Relaxed surfaces of Cu (Fm-3m)

Miller indices refer to the conventional cell with roughly a = 3.6 Å. A slab's termination, or an adsorbate's site, needn't be the most stable one. Unless it was free, the lattice is the bulk crystal's, which may come from another functional.

A (111) slab (Cu4), relaxed in RPBE:
4
Lattice="2.5967 0 0 -1.2983 2.2488 0 0 0 20.5005" pbc="T T F"
Cu 0 0 7.106
Cu 0 1.499 9.203
Cu 1.298 0.75 11.298
Cu 0 0 13.395

A (111) slab with N added as an adsorbate (Cu16N), relaxed in RPBE with the first 8 atoms held:
17
Lattice="5.1933 0 0 -2.5967 4.4976 0 0 0 20.5005" pbc="T T F"
Cu 0 0 5.856
Cu 2.597 0 5.856
Cu -1.298 2.249 5.856
Cu 1.298 2.249 5.856
Cu 0 1.499 7.953
Cu 2.597 1.499 7.953
Cu -1.298 3.748 7.953
Cu 1.298 3.748 7.953
Cu 1.298 0.746 10.044
Cu -0.003 2.999 10.044
Cu 2.598 2.999 10.044
Cu 3.894 0.749 10.097
Cu 1.297 2.248 12.106
Cu 2.636 0.023 12.216
Cu 5.152 0.022 12.216
Cu 3.894 2.202 12.216
N -1.299 3.747 13.221

A (111) slab with N added as an adsorbate (Cu16N), relaxed in RPBE with the first 8 atoms held:
17
Lattice="5.1933 0 0 -2.5967 4.4976 0 0 0 20.5005" pbc="T T F"
Cu 0 0 5.856
Cu 2.597 0 5.856
Cu -1.298 2.249 5.856
Cu 1.298 2.249 5.856
Cu 0 1.499 7.953
Cu 2.597 1.499 7.953
Cu -1.298 3.748 7.953
Cu 1.298 3.748 7.953
Cu 1.298 0.75 10.034
Cu 3.895 0.738 10.063
Cu 0.01 3.004 10.063
Cu 2.586 3.004 10.063
Cu -1.298 2.249 12.128
Cu 1.298 2.298 12.23
Cu 0.043 4.473 12.23
Cu 2.554 4.473 12.23
N 1.298 0.75 13.232

A (111) slab (Cu8), relaxed in r2SCAN:
8
Lattice="2.5291 0 0 -1.2645 2.1902 0 0 0 28.5948" pbc="T T F"
Cu 0 0 7.075
Cu 0 1.46 9.12
Cu 1.265 0.73 11.185
Cu 0 0 13.263
Cu 0 1.46 15.332
Cu 1.265 0.73 17.409
Cu 0 0 19.475
Cu 0 1.46 21.52

A (100) slab (Cu9), relaxed in r2SCAN:
9
Lattice="2.5291 0 0 0 2.5291 0 0 0 28.4466" pbc="T T F"
Cu 0 0 7.101
Cu 1.265 1.265 8.835
Cu 0 0 10.635
Cu 1.265 1.265 12.429
Cu 0 0 14.223
Cu 1.265 1.265 16.018
Cu 0 0 17.811
Cu 1.265 1.265 19.611
Cu 0 0 21.346

A (331) slab (Cu19), relaxed in r2SCAN:
19
Lattice="2.5291 0 0 1.2645 5.512 0 0 0 28.9097" pbc="T T F"
Cu 2.529 0.016 7.193
Cu 1.265 2.03 7.895
Cu 2.529 4.022 8.673
Cu 2.529 0.573 9.549
Cu 1.265 2.618 10.351
Cu 2.529 4.637 11.168
Cu 2.529 1.161 11.988
Cu 1.265 3.191 12.815
Cu 2.529 5.221 13.631
Cu 2.529 1.741 14.455
Cu 1.265 3.772 15.278
Cu 1.265 0.291 16.094
Cu 2.529 2.32 16.922
Cu 1.265 4.356 17.741
Cu 1.265 0.864 18.559
Cu 2.529 2.909 19.361
Cu 1.265 4.971 20.236
Cu 1.265 1.451 21.015
Cu 2.529 3.466 21.717

A (311) slab (Cu14), relaxed in r2SCAN:
14
Lattice="2.5291 0 0 -1.2645 4.194 0 0 0 28.1592" pbc="T T F"
Cu 2.527 0.002 7.176
Cu -0.002 2.289 8.104
Cu 1.263 0.406 9.228
Cu 1.262 2.676 10.3
Cu -0.002 0.765 11.375
Cu -0.001 3.051 12.465
Cu 1.265 1.144 13.533
Cu 1.265 3.431 14.626
Cu 0.001 1.524 15.694
Cu 0.002 3.81 16.784
Cu 1.267 1.9 17.859
Cu 1.267 4.169 18.931
Cu 0.002 2.286 20.055
Cu 1.266 0.379 20.984
